Relaxed structures: CH on GeSe

In the stack, the two sheets are strained by up to about 3% to share a cell.

The stack (C26Ge8H26Se8), relaxed in r2SCAN+rVV10:
68
Lattice="8.9789 0 0 -4.3334 7.864 0 0 0 21.9516" pbc="T T F"
Ge 2.968 1.225 7.002
Ge -0.36 3.191 7.002
Ge 5.291 5.157 7.002
Ge 1.963 7.123 7.002
Se 5.508 1.724 7.12
Se 2.18 3.69 7.12
Se -1.148 5.656 7.119
Se 4.503 7.622 7.121
Se 2.684 0.744 9.463
Se -0.644 2.71 9.463
Se 5.006 4.675 9.463
Se 1.68 6.643 9.462
Ge 0.142 0.24 9.58
Ge 5.793 2.205 9.58
Ge 2.464 4.171 9.58
Ge -0.864 6.138 9.577
H 4.115 0.373 12.276
H 6.544 0.976 12.277
H -0.006 1.583 12.278
H 2.423 2.187 12.277
H 4.852 2.792 12.278
H -1.696 3.398 12.277
H 0.732 4.001 12.276
H 3.163 4.607 12.279
H 5.592 5.212 12.278
H -0.958 5.815 12.281
H 1.472 6.421 12.28
H 3.9 7.025 12.277
H -2.649 7.63 12.277
C 4.115 0.371 13.384
C 6.544 0.976 13.385
C -0.005 1.581 13.386
C 2.424 2.187 13.384
C 4.853 2.792 13.386
C -1.697 3.397 13.385
C 0.733 4.002 13.384
C 3.163 4.607 13.387
C 5.592 5.211 13.385
C -0.957 5.816 13.389
C 1.472 6.421 13.386
C 3.901 7.025 13.385
C -2.648 7.63 13.386
C 0.308 0.169 13.847
C 2.738 0.775 13.847
C 5.167 1.38 13.846
C 7.596 1.985 13.847
C 1.047 2.59 13.847
C 3.476 3.194 13.847
C 5.906 3.8 13.847
C -0.644 4.404 13.847
C 1.785 5.009 13.847
C 4.216 5.614 13.847
C -2.335 6.219 13.848
C 0.095 6.824 13.848
C 2.524 7.429 13.847
H 0.309 0.17 14.954
H 2.738 0.775 14.954
H 5.167 1.38 14.953
H 7.597 1.984 14.954
H 1.047 2.589 14.954
H 3.477 3.194 14.954
H 5.906 3.799 14.954
H -0.643 4.404 14.954
H 1.786 5.009 14.954
H 4.215 5.614 14.954
H -2.334 6.219 14.954
H 0.095 6.824 14.955
H 2.525 7.429 14.954
